Relaxed crystal structures

Zr2Ga (I4/mcm), relaxed in PBE:
{"group": "I4/mcm", "cell": {"a": 6.702, "c": 5.47}, "sites": [["Zr", "8h", 0.154, 0.654, 0], ["Ga", "4a", 0, 0, 0.25]]}

ZrCoGa (P-62m), relaxed in PBE:
{"group": "P-62m", "cell": {"a": 6.924, "c": 3.385}, "sites": [["Zr", "3g", 0.5958, 0, 0.5], ["Ga", "3f", 0.2609, 0, 0], ["Co", "2c", "1/3", "2/3", 0], ["Co", "1b", 0, 0, 0.5]]}

Zr2GaN (P63/mmc), relaxed in PBE:
{"group": "P6_3/mmc", "cell": {"a": 3.269, "c": 14.06}, "sites": [["Zr", "4f", "1/3", "2/3", 0.0898], ["Ga", "2d", "1/3", "2/3", 0.75], ["N", "2a", 0, 0, 0]]}

Ga2Zr5N3 (R-3m), relaxed in PBE:
{"group": "R-3m", "cell": {"a": 3.255, "c": 50.37}, "sites": [["Zr", "6c", 0, 0, 0.3082], ["Zr", "6c", 0, 0, 0.2188], ["Zr", "3b", 0, 0, 0.5], ["Ga", "6c", 0, 0, 0.4034], ["N", "3a", 0, 0, 0], ["N", "6c", 0, 0, 0.1405]]}

Zr5Ga3 (P63/mcm), relaxed in PBE:
{"group": "P6_3/mcm", "cell": {"a": 8.148, "c": 5.694}, "sites": [["Zr", "4d", "1/3", "2/3", 0], ["Zr", "6g", 0.2419, 0, 0.25], ["Ga", "6g", 0.6084, 0, 0.25]]}

Zr3Co3Ga2Si (Amm2), relaxed in PBE:
{"group": "Amm2", "cell": {"a": 3.411, "b": 11.881, "c": 6.812}, "sites": [["Zr", "2b", 0.5, 0, 0.592], ["Zr", "4e", 0.5, 0.2993, 0.703], ["Si", "2a", 0, 0, 0.2563], ["Ga", "4d", 0, 0.1292, 0.8687], ["Co", "4d", 0, 0.3379, 0.9923], ["Co", "2b", 0.5, 0, 0.0214]]}

ZrGa2 (Cmmm), relaxed in PBE:
{"group": "Cmmm", "cell": {"a": 13.018, "b": 4.011, "c": 4.149}, "sites": [["Zr", "4g", 0.3505, 0, 0], ["Ga", "4h", 0.1782, 0, 0.5], ["Ga", "2c", 0.5, 0, 0.5], ["Ga", "2a", 0, 0, 0]]}

Ga2Zr3N4 (R-3m), relaxed in PBE:
{"group": "R-3m", "cell": {"a": 3.189, "c": 39.002}, "sites": [["Zr", "3a", 0, 0, 0], ["Zr", "6c", 0, 0, 0.2655], ["N", "6c", 0, 0, 0.3678], ["N", "6c", 0, 0, 0.1089], ["Ga", "6c", 0, 0, 0.4675]]}

Ga2Zr3N4 (R-3m), relaxed in PBE:
{"group": "R-3m", "cell": {"a": 3.261, "c": 41.697}, "sites": [["Zr", "3a", 0, 0, 0], ["Zr", "6c", 0, 0, 0.268], ["N", "6c", 0, 0, 0.365], ["N", "6c", 0, 0, 0.0903], ["Ga", "6c", 0, 0, 0.1385]]}

Ga2Zr4TiN3 (R3m), relaxed in PBE:
{"group": "R3m", "cell": {"a": 3.215, "c": 49.738}, "sites": [["N", "3a", 0, 0, 0], ["Zr", "3a", 0, 0, 0.6925], ["Ga", "3a", 0, 0, 0.4051], ["Ti", "3a", 0, 0, 0.7808], ["N", "3a", 0, 0, 0.1358], ["Zr", "3a", 0, 0, 0.4965], ["N", "3a", 0, 0, 0.8567], ["Zr", "3a", 0, 0, 0.2163], ["Ga", "3a", 0, 0, 0.595], ["Zr", "3a", 0, 0, 0.3076]]}

Ga2Zr4NbN3 (R3m), relaxed in PBE:
{"group": "R3m", "cell": {"a": 3.214, "c": 50.242}, "sites": [["N", "3a", 0, 0, 0], ["Zr", "3a", 0, 0, 0.6923], ["Ga", "3a", 0, 0, 0.4044], ["Nb", "3a", 0, 0, 0.7806], ["N", "3a", 0, 0, 0.1383], ["Zr", "3a", 0, 0, 0.4983], ["N", "3a", 0, 0, 0.8577], ["Zr", "3a", 0, 0, 0.2174], ["Ga", "3a", 0, 0, 0.5959], ["Zr", "3a", 0, 0, 0.3079]]}

Zr4TaGa2C3 (R3m), relaxed in PBE:
{"group": "R3m", "cell": {"a": 3.301, "c": 50.107}, "sites": [["C", "3a", 0, 0, 0], ["Zr", "3a", 0, 0, 0.6922], ["Ga", "3a", 0, 0, 0.4041], ["Ta", "3a", 0, 0, 0.7806], ["C", "3a", 0, 0, 0.1354], ["Zr", "3a", 0, 0, 0.4973], ["C", "3a", 0, 0, 0.8589], ["Zr", "3a", 0, 0, 0.2159], ["Ga", "3a", 0, 0, 0.5955], ["Zr", "3a", 0, 0, 0.3081]]}

Zr2GaB2 (P-6m2), relaxed in PBE:
{"group": "P-6m2", "cell": {"a": 3.202, "c": 8.095}, "sites": [["Zr", "2g", 0, 0, 0.2101], ["B", "1c", "1/3", "2/3", 0], ["B", "1e", "2/3", "1/3", 0], ["Ga", "1d", "1/3", "2/3", 0.5]]}

Zr3Fe3Ga2Si (P-62m), relaxed in PBE:
{"group": "P-62m", "cell": {"a": 6.813, "c": 3.496}, "sites": [["Zr", "3g", 0.599, 0, 0.5], ["Fe", "3f", 0.2389, 0, 0], ["Ga", "2c", "1/3", "2/3", 0], ["Si", "1b", 0, 0, 0.5]]}

Zr3Fe3Ga2Si (P-62m), no spin, relaxed in PBE:
{"group": "P-62m", "cell": {"a": 6.806, "c": 3.46}, "sites": [["Zr", "3g", 0.6003, 0, 0.5], ["Fe", "3f", 0.2372, 0, 0], ["Ga", "2c", "1/3", "2/3", 0], ["Si", "1b", 0, 0, 0.5]]}
